Relaxed structures from a DFT study of Ni at the Σ5 (210)[001] symmetric tilt grain boundary in fcc Cu

They can include metastable forms and reference structures, such as a clean host or a free molecule. Learned potentials proposed many of the starting structures, and made any amorphous part.

A periodic cell (Cu179Ni), relaxed in r2SCAN with the first 30 atoms held:
180
Lattice="10.727 0 0 3.5757 7.9954 0 0 0 24.6857" pbc="T T T"
Cu 2.682 3.903 0
Cu 6.257 3.903 0
Cu 9.833 3.903 0
Cu 4.47 7.901 0
Cu 8.045 7.901 0
Cu 11.621 7.901 0
Cu 4.47 2.358 1.133
Cu 8.045 2.358 1.133
Cu 11.621 2.358 1.133
Cu 6.257 6.355 1.133
Cu 9.833 6.355 1.133
Cu 13.409 6.355 1.133
Cu 2.682 0.771 1.672
Cu 6.257 0.771 1.672
Cu 9.833 0.771 1.672
Cu 4.47 4.769 1.672
Cu 8.045 4.769 1.672
Cu 11.621 4.769 1.672
Cu 2.682 0.771 23.013
Cu 6.257 0.771 23.013
Cu 9.833 0.771 23.013
Cu 4.47 4.769 23.013
Cu 8.045 4.769 23.013
Cu 11.621 4.769 23.013
Cu 4.47 2.358 23.553
Cu 8.045 2.358 23.553
Cu 11.621 2.358 23.553
Cu 6.257 6.355 23.553
Cu 9.833 6.355 23.553
Cu 13.409 6.355 23.553
Cu 2.682 3.205 2.563
Cu 6.257 3.204 2.563
Cu 9.833 3.205 2.563
Cu 4.47 7.202 2.563
Cu 8.045 7.203 2.563
Cu 11.621 7.203 2.563
Cu 0.894 1.567 3.403
Cu 4.468 1.567 3.405
Cu 8.045 1.567 3.405
Cu 2.681 5.564 3.404
Cu 6.256 5.564 3.404
Cu 9.832 5.564 3.405
Cu 4.468 3.982 4.159
Cu 8.045 3.982 4.158
Cu 11.62 3.982 4.16
Cu 6.256 7.98 4.158
Cu 9.831 7.982 4.158
Cu 13.408 7.981 4.157
Cu 2.679 2.383 4.971
Cu 6.256 2.384 4.97
Cu 9.834 2.384 4.97
Cu 4.468 6.382 4.969
Cu 8.044 6.382 4.97
Cu 11.62 6.384 4.969
Cu 0.892 0.779 5.781
Cu 4.465 0.78 5.786
Cu 8.046 0.781 5.785
Cu 2.679 4.777 5.784
Cu 6.256 4.777 5.784
Cu 9.833 4.777 5.784
Cu 4.465 3.18 6.561
Cu 8.045 3.18 6.56
Cu 11.619 3.177 6.567
Cu 6.254 7.178 6.56
Cu 9.831 7.178 6.56
Cu 13.409 7.179 6.56
Cu 2.67 1.578 7.381
Cu 6.255 1.574 7.373
Cu 9.841 1.579 7.379
Cu 4.464 5.571 7.375
Cu 8.044 5.57 7.375
Cu 11.619 5.574 7.371
Cu 2.668 3.964 8.185
Cu 6.255 3.972 8.185
Cu 9.841 3.964 8.185
Cu 4.467 7.98 8.185
Cu 8.04 7.971 8.185
Cu 11.621 7.973 8.183
Cu 4.467 2.39 8.935
Cu 8.042 2.39 8.935
Ni 11.617 2.385 8.938
Cu 6.252 6.388 8.938
Cu 9.832 6.387 8.935
Cu 13.406 6.387 8.937
Cu 2.668 0.759 9.773
Cu 6.253 0.753 9.78
Cu 9.839 0.759 9.771
Cu 4.463 4.746 9.777
Cu 8.044 4.747 9.777
Cu 11.617 4.738 9.769
Cu 2.665 3.18 10.645
Cu 9.841 3.181 10.645
Cu 6.254 3.181 10.667
Cu 4.463 7.178 10.665
Cu 8.04 7.182 10.662
Cu 11.621 7.183 10.657
Cu 0.889 1.599 11.201
Cu 4.457 1.597 11.205
Cu 8.05 1.597 11.204
Cu 2.672 5.588 11.205
Cu 6.253 5.591 11.206
Cu 9.835 5.592 11.204
Cu 2.674 0.046 12.338
Cu 9.83 0.048 12.338
Cu 6.254 0.051 12.337
Cu 4.458 4.042 12.335
Cu 8.047 4.044 12.334
Cu 11.617 4.045 12.34
Cu 0.891 1.599 13.47
Cu 4.467 1.602 13.472
Cu 8.04 1.603 13.471
Cu 2.678 5.599 13.471
Cu 6.254 5.599 13.472
Cu 9.83 5.6 13.47
Cu 2.678 3.189 14.017
Cu 6.253 3.191 14.012
Cu 9.83 3.189 14.015
Cu 4.465 7.187 14.014
Cu 8.042 7.188 14.014
Cu 11.617 7.188 14.015
Cu 2.679 0.756 14.902
Cu 6.254 0.757 14.903
Cu 9.829 0.757 14.901
Cu 4.466 4.755 14.902
Cu 8.042 4.755 14.902
Cu 11.617 4.754 14.902
Cu 4.466 2.396 15.744
Cu 8.041 2.396 15.743
Cu 11.618 2.395 15.743
Cu 6.254 6.393 15.744
Cu 9.83 6.394 15.743
Cu 13.405 6.394 15.744
Cu 2.679 3.976 16.498
Cu 6.254 3.976 16.498
Cu 9.83 3.976 16.498
Cu 4.467 7.974 16.497
Cu 8.042 7.974 16.498
Cu 11.618 7.974 16.498
Cu 2.679 1.577 17.308
Cu 6.255 1.577 17.31
Cu 9.831 1.577 17.308
Cu 4.467 5.575 17.31
Cu 8.043 5.575 17.309
Cu 11.618 5.575 17.309
Cu 4.468 3.182 18.125
Cu 8.043 3.182 18.124
Cu 11.619 3.182 18.124
Cu 6.255 7.179 18.125
Cu 9.831 7.179 18.124
Cu 13.407 7.18 18.124
Cu 0.892 0.779 18.9
Cu 4.468 0.78 18.9
Cu 8.044 0.78 18.9
Cu 2.679 4.777 18.901
Cu 6.256 4.777 18.901
Cu 9.832 4.777 18.901
Cu 2.68 2.385 19.715
Cu 6.256 2.385 19.715
Cu 9.832 2.384 19.715
Cu 4.468 6.382 19.716
Cu 8.044 6.382 19.715
Cu 11.62 6.382 19.715
Cu 4.469 3.983 20.527
Cu 8.045 3.983 20.527
Cu 11.62 3.983 20.528
Cu 6.257 7.981 20.528
Cu 9.832 7.981 20.527
Cu 13.408 7.981 20.528
Cu 0.894 1.565 21.281
Cu 4.469 1.566 21.281
Cu 8.045 1.565 21.281
Cu 2.681 5.563 21.281
Cu 6.258 5.563 21.281
Cu 9.833 5.563 21.281
Cu 2.682 3.204 22.122
Cu 6.257 3.204 22.122
Cu 9.833 3.204 22.122
Cu 4.47 7.202 22.123
Cu 8.045 7.202 22.122
Cu 11.621 7.202 22.122

A periodic cell (Cu179Ni), relaxed in r2SCAN with the first 30 atoms held:
180
Lattice="10.727 0 0 3.5757 7.9954 0 0 0 24.6857" pbc="T T T"
Cu 2.682 3.903 0
Cu 6.257 3.903 0
Cu 9.833 3.903 0
Cu 4.47 7.901 0
Cu 8.045 7.901 0
Cu 11.621 7.901 0
Cu 4.47 2.358 1.133
Cu 8.045 2.358 1.133
Cu 11.621 2.358 1.133
Cu 6.257 6.355 1.133
Cu 9.833 6.355 1.133
Cu 13.409 6.355 1.133
Cu 2.682 0.771 1.672
Cu 6.257 0.771 1.672
Cu 9.833 0.771 1.672
Cu 4.47 4.769 1.672
Cu 8.045 4.769 1.672
Cu 11.621 4.769 1.672
Cu 2.682 0.771 23.013
Cu 6.257 0.771 23.013
Cu 9.833 0.771 23.013
Cu 4.47 4.769 23.013
Cu 8.045 4.769 23.013
Cu 11.621 4.769 23.013
Cu 4.47 2.358 23.553
Cu 8.045 2.358 23.553
Cu 11.621 2.358 23.553
Cu 6.257 6.355 23.553
Cu 9.833 6.355 23.553
Cu 13.409 6.355 23.553
Cu 2.682 3.204 2.563
Cu 6.257 3.204 2.563
Cu 9.833 3.204 2.563
Cu 4.47 7.202 2.562
Cu 8.045 7.201 2.562
Cu 11.621 7.202 2.562
Cu 0.894 1.566 3.404
Cu 4.468 1.566 3.404
Cu 8.044 1.565 3.404
Cu 2.682 5.564 3.405
Cu 6.257 5.563 3.404
Cu 9.832 5.564 3.405
Cu 4.469 3.981 4.158
Cu 8.044 3.981 4.158
Cu 11.62 3.982 4.158
Cu 6.257 7.979 4.158
Cu 9.831 7.98 4.158
Cu 13.408 7.98 4.158
Cu 2.681 2.382 4.973
Cu 6.256 2.383 4.971
Cu 9.833 2.383 4.97
Cu 4.469 6.381 4.969
Cu 8.044 6.381 4.97
Cu 11.619 6.382 4.97
Cu 0.894 0.777 5.784
Cu 4.466 0.777 5.785
Cu 8.044 0.778 5.784
Cu 2.681 4.777 5.783
Cu 6.256 4.775 5.783
Cu 9.831 4.775 5.784
Cu 4.467 3.178 6.561
Cu 8.044 3.177 6.561
Cu 11.621 3.178 6.561
Cu 6.256 7.175 6.56
Cu 9.829 7.177 6.562
Cu 13.409 7.178 6.561
Cu 2.68 1.57 7.383
Cu 6.253 1.572 7.376
Cu 9.833 1.572 7.375
Cu 4.47 5.572 7.374
Cu 8.041 5.57 7.375
Cu 11.618 5.57 7.373
Cu 2.679 3.974 8.182
Cu 6.253 3.97 8.187
Cu 9.833 3.968 8.187
Cu 4.476 7.973 8.19
Cu 8.035 7.973 8.19
Cu 11.618 7.969 8.186
Cu 4.457 2.381 8.939
Cu 8.043 2.387 8.939
Cu 11.627 2.382 8.939
Cu 6.255 6.395 8.941
Cu 9.829 6.386 8.936
Cu 13.407 6.388 8.936
Cu 6.253 0.749 9.78
Cu 9.831 0.749 9.78
Ni 2.678 0.751 9.775
Cu 4.467 4.744 9.775
Cu 8.04 4.742 9.779
Cu 11.618 4.747 9.779
Cu 4.476 7.184 10.649
Cu 8.03 7.184 10.649
Cu 2.678 3.171 10.652
Cu 6.248 3.175 10.669
Cu 9.836 3.178 10.671
Cu 11.619 7.178 10.666
Cu 0.904 1.585 11.202
Cu 4.45 1.584 11.202
Cu 8.043 1.593 11.207
Cu 2.685 5.59 11.204
Cu 6.252 5.587 11.207
Cu 9.824 5.595 11.205
Cu 6.248 0.046 12.336
Cu 9.835 0.045 12.336
Cu 2.676 0.051 12.318
Cu 4.461 4.043 12.339
Cu 8.04 4.046 12.338
Cu 11.622 4.048 12.338
Cu 0.891 1.602 13.469
Cu 4.465 1.601 13.469
Cu 8.042 1.599 13.472
Cu 2.68 5.601 13.471
Cu 6.253 5.598 13.473
Cu 9.829 5.601 13.471
Cu 2.678 3.19 14.018
Cu 6.253 3.187 14.011
Cu 9.831 3.188 14.008
Cu 4.47 7.187 14.017
Cu 8.037 7.186 14.016
Cu 11.618 7.186 14.014
Cu 2.678 0.754 14.901
Cu 6.252 0.754 14.9
Cu 9.832 0.755 14.901
Cu 4.466 4.752 14.903
Cu 8.042 4.75 14.9
Cu 11.617 4.754 14.901
Cu 4.466 2.393 15.743
Cu 8.042 2.393 15.742
Cu 11.618 2.393 15.742
Cu 6.255 6.391 15.744
Cu 9.829 6.391 15.744
Cu 13.406 6.391 15.744
Cu 2.678 3.974 16.499
Cu 6.254 3.973 16.496
Cu 9.831 3.973 16.495
Cu 4.467 7.972 16.5
Cu 8.042 7.972 16.499
Cu 11.618 7.972 16.497
Cu 2.679 1.575 17.309
Cu 6.255 1.575 17.308
Cu 9.831 1.575 17.308
Cu 4.467 5.572 17.31
Cu 8.043 5.572 17.309
Cu 11.618 5.573 17.309
Cu 4.468 3.18 18.124
Cu 8.043 3.18 18.123
Cu 11.619 3.18 18.123
Cu 6.256 7.178 18.124
Cu 9.831 7.178 18.124
Cu 13.406 7.178 18.125
Cu 0.892 0.778 18.901
Cu 4.468 0.778 18.901
Cu 8.044 0.778 18.9
Cu 2.679 4.775 18.901
Cu 6.256 4.775 18.9
Cu 9.832 4.775 18.9
Cu 2.68 2.383 19.716
Cu 6.256 2.383 19.715
Cu 9.832 2.383 19.715
Cu 4.468 6.381 19.715
Cu 8.044 6.38 19.715
Cu 11.619 6.381 19.716
Cu 4.469 3.982 20.527
Cu 8.045 3.981 20.527
Cu 11.62 3.982 20.527
Cu 6.257 7.98 20.527
Cu 9.832 7.98 20.527
Cu 13.408 7.98 20.527
Cu 0.893 1.565 21.282
Cu 4.469 1.565 21.282
Cu 8.045 1.565 21.281
Cu 2.681 5.562 21.281
Cu 6.258 5.562 21.281
Cu 9.833 5.562 21.281
Cu 2.682 3.204 22.122
Cu 6.257 3.204 22.122
Cu 9.833 3.204 22.122
Cu 4.47 7.201 22.122
Cu 8.045 7.202 22.122
Cu 11.621 7.202 22.123

A periodic cell (Cu179Ni), relaxed in r2SCAN with the first 30 atoms held:
180
Lattice="10.727 0 0 3.5757 7.9954 0 0 0 24.6857" pbc="T T T"
Cu 2.682 3.903 0
Cu 6.257 3.903 0
Cu 9.833 3.903 0
Cu 4.47 7.901 0
Cu 8.045 7.901 0
Cu 11.621 7.901 0
Cu 4.47 2.358 1.133
Cu 8.045 2.358 1.133
Cu 11.621 2.358 1.133
Cu 6.257 6.355 1.133
Cu 9.833 6.355 1.133
Cu 13.409 6.355 1.133
Cu 2.682 0.771 1.672
Cu 6.257 0.771 1.672
Cu 9.833 0.771 1.672
Cu 4.47 4.769 1.672
Cu 8.045 4.769 1.672
Cu 11.621 4.769 1.672
Cu 2.682 0.771 23.013
Cu 6.257 0.771 23.013
Cu 9.833 0.771 23.013
Cu 4.47 4.769 23.013
Cu 8.045 4.769 23.013
Cu 11.621 4.769 23.013
Cu 4.47 2.358 23.553
Cu 8.045 2.358 23.553
Cu 11.621 2.358 23.553
Cu 6.257 6.355 23.553
Cu 9.833 6.355 23.553
Cu 13.409 6.355 23.553
Cu 2.682 3.204 2.563
Cu 6.257 3.205 2.563
Cu 9.833 3.204 2.563
Cu 4.469 7.202 2.563
Cu 8.045 7.202 2.563
Cu 11.621 7.202 2.563
Cu 0.893 1.566 3.404
Cu 4.469 1.565 3.405
Cu 8.044 1.566 3.404
Cu 2.681 5.564 3.405
Cu 6.257 5.564 3.404
Cu 9.831 5.563 3.405
Cu 4.468 3.981 4.158
Cu 8.044 3.982 4.158
Cu 11.62 3.982 4.157
Cu 6.256 7.979 4.159
Cu 9.832 7.979 4.159
Cu 13.407 7.979 4.158
Cu 2.68 2.384 4.971
Cu 6.256 2.384 4.97
Cu 9.832 2.383 4.97
Cu 4.469 6.381 4.97
Cu 8.044 6.381 4.97
Cu 11.619 6.381 4.97
Cu 0.893 0.778 5.784
Cu 4.467 0.778 5.785
Cu 8.043 0.778 5.784
Cu 2.68 4.775 5.785
Cu 6.256 4.776 5.784
Cu 9.831 4.774 5.787
Cu 4.468 3.178 6.562
Cu 8.043 3.179 6.56
Cu 11.618 3.178 6.56
Cu 6.256 7.176 6.562
Cu 9.83 7.176 6.563
Cu 13.406 7.176 6.56
Cu 2.679 1.572 7.378
Cu 6.255 1.574 7.377
Cu 9.83 1.572 7.372
Cu 4.467 5.571 7.376
Cu 8.043 5.572 7.375
Cu 11.617 5.571 7.374
Cu 2.678 3.972 8.186
Cu 6.255 3.972 8.187
Cu 9.831 3.97 8.193
Cu 4.465 7.97 8.187
Cu 8.043 7.971 8.193
Cu 11.619 7.97 8.186
Cu 4.466 2.389 8.941
Cu 8.047 2.392 8.939
Cu 11.613 2.39 8.939
Cu 6.254 6.388 8.941
Cu 9.831 6.39 8.942
Cu 13.404 6.388 8.941
Cu 2.67 0.751 9.79
Cu 6.262 0.756 9.787
Cu 9.828 0.757 9.779
Cu 4.465 4.75 9.783
Cu 8.044 4.744 9.779
Cu 11.615 4.742 9.778
Ni 9.829 3.183 10.614
Cu 2.677 3.18 10.668
Cu 6.254 3.182 10.669
Cu 4.461 7.185 10.674
Cu 8.049 7.178 10.67
Cu 11.613 7.184 10.671
Cu 0.865 1.615 11.211
Cu 4.466 1.592 11.209
Cu 8.064 1.615 11.211
Cu 2.67 5.589 11.209
Cu 6.257 5.592 11.208
Cu 9.832 5.569 11.204
Cu 2.674 0.05 12.339
Cu 6.258 0.049 12.339
Cu 9.826 0.041 12.345
Cu 4.464 4.046 12.341
Cu 8.069 4.027 12.321
Cu 11.588 4.026 12.322
Cu 0.888 1.59 13.475
Cu 4.465 1.601 13.474
Cu 8.043 1.593 13.475
Cu 2.671 5.591 13.472
Cu 6.261 5.589 13.472
Cu 9.829 5.596 13.471
Cu 2.671 3.185 14.009
Cu 6.258 3.184 14.009
Cu 9.83 3.18 14.014
Cu 4.467 7.175 14.014
Cu 8.042 7.184 14.013
Cu 11.615 7.181 14.019
Cu 9.829 0.748 14.907
Cu 2.678 0.751 14.903
Cu 6.253 0.753 14.904
Cu 4.465 4.747 14.9
Cu 8.044 4.746 14.901
Cu 11.614 4.746 14.902
Cu 4.465 2.391 15.745
Cu 8.042 2.389 15.746
Cu 11.617 2.388 15.745
Cu 6.255 6.387 15.743
Cu 9.829 6.387 15.743
Cu 13.405 6.385 15.745
Cu 2.678 3.97 16.497
Cu 6.255 3.97 16.497
Cu 9.83 3.969 16.498
Cu 4.467 7.967 16.499
Cu 8.042 7.969 16.498
Cu 11.617 7.968 16.5
Cu 2.679 1.572 17.311
Cu 6.255 1.572 17.311
Cu 9.831 1.571 17.312
Cu 4.468 5.569 17.308
Cu 8.043 5.569 17.309
Cu 11.618 5.569 17.309
Cu 4.468 3.178 18.125
Cu 8.043 3.177 18.125
Cu 11.619 3.177 18.125
Cu 6.256 7.175 18.124
Cu 9.83 7.175 18.124
Cu 13.407 7.175 18.125
Cu 0.893 0.775 18.901
Cu 4.468 0.776 18.902
Cu 8.043 0.775 18.902
Cu 2.68 4.773 18.9
Cu 6.256 4.773 18.9
Cu 9.831 4.773 18.9
Cu 2.681 2.381 19.716
Cu 6.256 2.381 19.716
Cu 9.832 2.381 19.717
Cu 4.469 6.379 19.715
Cu 8.044 6.379 19.715
Cu 11.619 6.379 19.715
Cu 4.469 3.981 20.528
Cu 8.044 3.981 20.528
Cu 11.62 3.981 20.528
Cu 6.257 7.978 20.528
Cu 9.832 7.978 20.528
Cu 13.408 7.978 20.528
Cu 0.894 1.564 21.282
Cu 4.469 1.564 21.282
Cu 8.045 1.564 21.282
Cu 2.682 5.561 21.281
Cu 6.257 5.561 21.281
Cu 9.833 5.561 21.281
Cu 2.682 3.204 22.123
Cu 6.257 3.203 22.123
Cu 9.833 3.203 22.123
Cu 4.47 7.201 22.122
Cu 8.045 7.201 22.122
Cu 11.621 7.201 22.122

A periodic cell (Cu179Ni), relaxed in r2SCAN with the first 30 atoms held:
180
Lattice="10.727 0 0 3.5757 7.9954 0 0 0 24.6857" pbc="T T T"
Cu 2.682 3.903 0
Cu 6.257 3.903 0
Cu 9.833 3.903 0
Cu 4.47 7.901 0
Cu 8.045 7.901 0
Cu 11.621 7.901 0
Cu 4.47 2.358 1.133
Cu 8.045 2.358 1.133
Cu 11.621 2.358 1.133
Cu 6.257 6.355 1.133
Cu 9.833 6.355 1.133
Cu 13.409 6.355 1.133
Cu 2.682 0.771 1.672
Cu 6.257 0.771 1.672
Cu 9.833 0.771 1.672
Cu 4.47 4.769 1.672
Cu 8.045 4.769 1.672
Cu 11.621 4.769 1.672
Cu 2.682 0.771 23.013
Cu 6.257 0.771 23.013
Cu 9.833 0.771 23.013
Cu 4.47 4.769 23.013
Cu 8.045 4.769 23.013
Cu 11.621 4.769 23.013
Cu 4.47 2.358 23.553
Cu 8.045 2.358 23.553
Cu 11.621 2.358 23.553
Cu 6.257 6.355 23.553
Cu 9.833 6.355 23.553
Cu 13.409 6.355 23.553
Cu 2.682 3.205 2.563
Cu 6.257 3.205 2.563
Cu 9.833 3.204 2.563
Cu 4.47 7.203 2.563
Cu 8.045 7.203 2.563
Cu 11.621 7.203 2.563
Cu 0.894 1.567 3.404
Cu 4.469 1.567 3.405
Cu 8.044 1.567 3.405
Cu 2.681 5.565 3.405
Cu 6.257 5.565 3.405
Cu 9.832 5.565 3.405
Cu 4.469 3.983 4.158
Cu 8.045 3.983 4.158
Cu 11.619 3.983 4.157
Cu 6.256 7.98 4.157
Cu 9.832 7.98 4.159
Cu 13.408 7.981 4.157
Cu 2.68 2.385 4.971
Cu 6.256 2.385 4.971
Cu 9.832 2.385 4.971
Cu 4.468 6.383 4.97
Cu 8.044 6.383 4.971
Cu 11.62 6.384 4.971
Cu 0.893 0.781 5.783
Cu 4.467 0.781 5.785
Cu 8.045 0.78 5.785
Cu 2.68 4.778 5.783
Cu 6.256 4.778 5.784
Cu 9.832 4.779 5.784
Cu 4.467 3.181 6.562
Cu 8.044 3.182 6.561
Cu 11.619 3.181 6.562
Cu 6.255 7.179 6.561
Cu 9.831 7.181 6.564
Cu 13.408 7.18 6.561
Cu 2.679 1.575 7.378
Cu 6.255 1.576 7.375
Cu 9.832 1.576 7.377
Cu 4.467 5.576 7.375
Cu 8.043 5.575 7.376
Cu 11.62 5.576 7.375
Cu 2.679 3.977 8.185
Cu 6.255 3.977 8.186
Cu 9.832 3.977 8.186
Cu 4.467 7.976 8.189
Cu 8.04 7.975 8.193
Cu 11.623 7.976 8.192
Cu 4.467 2.393 8.939
Cu 8.042 2.394 8.939
Cu 11.62 2.393 8.944
Cu 6.253 6.394 8.94
Cu 9.831 6.391 8.941
Cu 13.407 6.394 8.941
Cu 2.669 0.76 9.794
Cu 6.254 0.755 9.782
Cu 9.84 0.763 9.793
Cu 4.464 4.751 9.781
Cu 8.043 4.751 9.783
Cu 11.62 4.752 9.779
Cu 2.669 3.174 10.667
Cu 6.253 3.189 10.667
Cu 9.841 3.175 10.667
Cu 4.464 7.195 10.67
Cu 8.043 7.184 10.672
Cu 11.621 7.186 10.669
Ni 0.891 1.596 11.206
Cu 4.468 1.601 11.21
Cu 8.04 1.603 11.21
Cu 2.679 5.591 11.209
Cu 6.249 5.598 11.209
Cu 9.834 5.591 11.209
Cu 2.666 0.067 12.335
Cu 6.255 0.051 12.341
Cu 9.839 0.066 12.335
Cu 4.462 4.045 12.339
Cu 8.044 4.05 12.338
Cu 11.618 4.021 12.334
Cu 0.889 1.606 13.456
Cu 4.466 1.6 13.475
Cu 8.043 1.602 13.475
Cu 2.674 5.599 13.474
Cu 6.253 5.599 13.473
Cu 9.835 5.6 13.474
Cu 2.677 3.186 14.015
Cu 6.254 3.188 14.012
Cu 9.831 3.189 14.014
Cu 4.464 7.187 14.012
Cu 8.04 7.186 14.009
Cu 11.621 7.188 14.012
Cu 2.673 0.755 14.898
Cu 6.254 0.754 14.902
Cu 9.835 0.757 14.899
Cu 4.465 4.753 14.9
Cu 8.043 4.752 14.901
Cu 11.618 4.753 14.905
Cu 4.466 2.395 15.744
Cu 8.042 2.395 15.745
Cu 11.617 2.391 15.741
Cu 6.253 6.391 15.743
Cu 9.83 6.392 15.745
Cu 13.406 6.393 15.744
Cu 2.678 3.974 16.498
Cu 6.254 3.975 16.497
Cu 9.831 3.974 16.498
Cu 4.467 7.971 16.497
Cu 8.04 7.972 16.494
Cu 11.62 7.973 16.495
Cu 2.679 1.575 17.307
Cu 6.255 1.575 17.308
Cu 9.831 1.575 17.308
Cu 4.467 5.573 17.31
Cu 8.043 5.573 17.309
Cu 11.619 5.574 17.31
Cu 4.467 3.18 18.125
Cu 8.043 3.181 18.124
Cu 11.619 3.18 18.124
Cu 6.255 7.178 18.124
Cu 9.831 7.179 18.123
Cu 13.407 7.178 18.125
Cu 0.893 0.778 18.9
Cu 4.468 0.778 18.899
Cu 8.044 0.778 18.9
Cu 2.68 4.776 18.901
Cu 6.256 4.776 18.9
Cu 9.832 4.777 18.9
Cu 2.68 2.383 19.714
Cu 6.256 2.383 19.715
Cu 9.832 2.383 19.715
Cu 4.468 6.381 19.716
Cu 8.044 6.381 19.715
Cu 11.619 6.382 19.716
Cu 4.469 3.982 20.527
Cu 8.045 3.982 20.527
Cu 11.62 3.982 20.528
Cu 6.257 7.98 20.528
Cu 9.832 7.98 20.527
Cu 13.408 7.98 20.528
Cu 0.894 1.565 21.281
Cu 4.469 1.565 21.281
Cu 8.045 1.565 21.281
Cu 2.681 5.563 21.281
Cu 6.258 5.563 21.281
Cu 9.833 5.563 21.281
Cu 2.682 3.204 22.122
Cu 6.258 3.204 22.122
Cu 9.833 3.204 22.122
Cu 4.47 7.202 22.122
Cu 8.045 7.201 22.122
Cu 11.62 7.202 22.123

A periodic cell (Cu179Ni), relaxed in r2SCAN with the first 30 atoms held:
180
Lattice="10.727 0 0 3.5757 7.9954 0 0 0 24.6857" pbc="T T T"
Cu 2.682 3.903 0
Cu 6.257 3.903 0
Cu 9.833 3.903 0
Cu 4.47 7.901 0
Cu 8.045 7.901 0
Cu 11.621 7.901 0
Cu 4.47 2.358 1.133
Cu 8.045 2.358 1.133
Cu 11.621 2.358 1.133
Cu 6.257 6.355 1.133
Cu 9.833 6.355 1.133
Cu 13.409 6.355 1.133
Cu 2.682 0.771 1.672
Cu 6.257 0.771 1.672
Cu 9.833 0.771 1.672
Cu 4.47 4.769 1.672
Cu 8.045 4.769 1.672
Cu 11.621 4.769 1.672
Cu 2.682 0.771 23.013
Cu 6.257 0.771 23.013
Cu 9.833 0.771 23.013
Cu 4.47 4.769 23.013
Cu 8.045 4.769 23.013
Cu 11.621 4.769 23.013
Cu 4.47 2.358 23.553
Cu 8.045 2.358 23.553
Cu 11.621 2.358 23.553
Cu 6.257 6.355 23.553
Cu 9.833 6.355 23.553
Cu 13.409 6.355 23.553
Cu 2.682 3.205 2.564
Cu 6.257 3.205 2.563
Cu 9.833 3.205 2.563
Cu 4.47 7.203 2.563
Cu 8.045 7.203 2.563
Cu 11.621 7.203 2.563
Cu 0.894 1.567 3.404
Cu 4.469 1.567 3.404
Cu 8.045 1.567 3.405
Cu 2.681 5.565 3.405
Cu 6.257 5.565 3.405
Cu 9.833 5.565 3.405
Cu 4.469 3.983 4.159
Cu 8.044 3.983 4.158
Cu 11.62 3.984 4.159
Cu 6.257 7.981 4.159
Cu 9.832 7.981 4.158
Cu 13.408 7.982 4.158
Cu 2.68 2.385 4.971
Cu 6.256 2.385 4.97
Cu 9.833 2.386 4.971
Cu 4.469 6.384 4.97
Cu 8.044 6.383 4.97
Cu 11.62 6.384 4.97
Cu 0.893 0.781 5.785
Cu 4.468 0.781 5.784
Cu 8.044 0.781 5.785
Cu 2.681 4.779 5.785
Cu 6.256 4.778 5.784
Cu 9.831 4.779 5.785
Cu 4.468 3.181 6.562
Cu 8.044 3.181 6.562
Cu 11.62 3.182 6.563
Cu 6.256 7.18 6.562
Cu 9.831 7.181 6.562
Cu 13.408 7.181 6.562
Cu 2.68 1.575 7.38
Cu 6.254 1.577 7.377
Cu 9.832 1.577 7.377
Cu 4.468 5.575 7.376
Cu 8.043 5.575 7.377
Cu 11.619 5.576 7.375
Cu 2.681 3.978 8.187
Cu 6.254 3.977 8.187
Cu 9.831 3.977 8.188
Cu 4.469 7.974 8.19
Cu 8.042 7.974 8.19
Cu 11.619 7.976 8.188
Cu 4.465 2.395 8.943
Cu 8.043 2.396 8.94
Cu 11.621 2.394 8.943
Cu 6.255 6.391 8.94
Cu 9.829 6.394 8.942
Cu 13.408 6.395 8.94
Cu 2.68 0.746 9.794
Cu 6.25 0.76 9.783
Cu 9.833 0.758 9.785
Cu 4.468 4.758 9.784
Cu 8.04 4.755 9.785
Cu 11.619 4.754 9.779
Cu 2.68 3.19 10.672
Cu 6.248 3.195 10.673
Cu 9.835 3.186 10.671
Cu 4.468 7.19 10.684
Cu 8.043 7.189 10.685
Cu 11.617 7.19 10.666
Cu 0.905 1.595 11.213
Cu 4.456 1.596 11.213
Cu 8.039 1.606 11.209
Cu 2.676 5.601 11.209
Cu 6.255 5.62 11.213
Cu 9.832 5.597 11.209
Ni 2.678 0.073 12.342
Cu 6.257 0.058 12.342
Cu 9.825 0.06 12.342
Cu 4.465 4.057 12.342
Cu 8.04 4.055 12.342
Cu 11.619 4.052 12.342
Cu 0.905 1.602 13.471
Cu 4.455 1.601 13.471
Cu 8.039 1.612 13.475
Cu 2.677 5.608 13.475
Cu 6.253 5.625 13.47
Cu 9.832 5.603 13.474
Cu 2.68 3.197 14.013
Cu 6.247 3.2 14.011
Cu 9.834 3.191 14.012
Cu 4.467 7.197 14
Cu 8.041 7.193 13.998
Cu 11.616 7.196 14.017
Cu 2.68 0.751 14.891
Cu 6.25 0.765 14.9
Cu 9.832 0.764 14.899
Cu 4.468 4.763 14.901
Cu 8.039 4.759 14.898
Cu 11.619 4.759 14.904
Cu 4.464 2.401 15.741
Cu 8.041 2.401 15.744
Cu 11.62 2.4 15.741
Cu 6.255 6.397 15.744
Cu 9.828 6.4 15.743
Cu 13.407 6.401 15.744
Cu 2.68 3.982 16.497
Cu 6.254 3.981 16.497
Cu 9.83 3.981 16.496
Cu 4.468 7.978 16.494
Cu 8.041 7.977 16.494
Cu 11.618 7.98 16.496
Cu 2.68 1.579 17.304
Cu 6.254 1.581 17.308
Cu 9.832 1.581 17.308
Cu 4.468 5.58 17.309
Cu 8.043 5.578 17.308
Cu 11.618 5.58 17.31
Cu 4.467 3.185 18.123
Cu 8.043 3.185 18.124
Cu 11.62 3.186 18.122
Cu 6.256 7.183 18.123
Cu 9.83 7.184 18.123
Cu 13.408 7.185 18.123
Cu 0.893 0.783 18.899
Cu 4.468 0.783 18.9
Cu 8.044 0.783 18.899
Cu 2.681 4.781 18.9
Cu 6.256 4.78 18.9
Cu 9.831 4.781 18.899
Cu 2.68 2.387 19.714
Cu 6.256 2.387 19.715
Cu 9.833 2.387 19.714
Cu 4.468 6.385 19.715
Cu 8.044 6.384 19.715
Cu 11.62 6.385 19.715
Cu 4.469 3.985 20.526
Cu 8.045 3.985 20.527
Cu 11.621 3.985 20.526
Cu 6.257 7.983 20.526
Cu 9.832 7.983 20.527
Cu 13.408 7.983 20.527
Cu 0.894 1.567 21.281
Cu 4.469 1.567 21.281
Cu 8.045 1.567 21.281
Cu 2.681 5.565 21.281
Cu 6.257 5.565 21.281
Cu 9.833 5.565 21.281
Cu 2.682 3.205 22.122
Cu 6.257 3.205 22.122
Cu 9.833 3.205 22.122
Cu 4.469 7.203 22.123
Cu 8.045 7.203 22.122
Cu 11.621 7.203 22.122
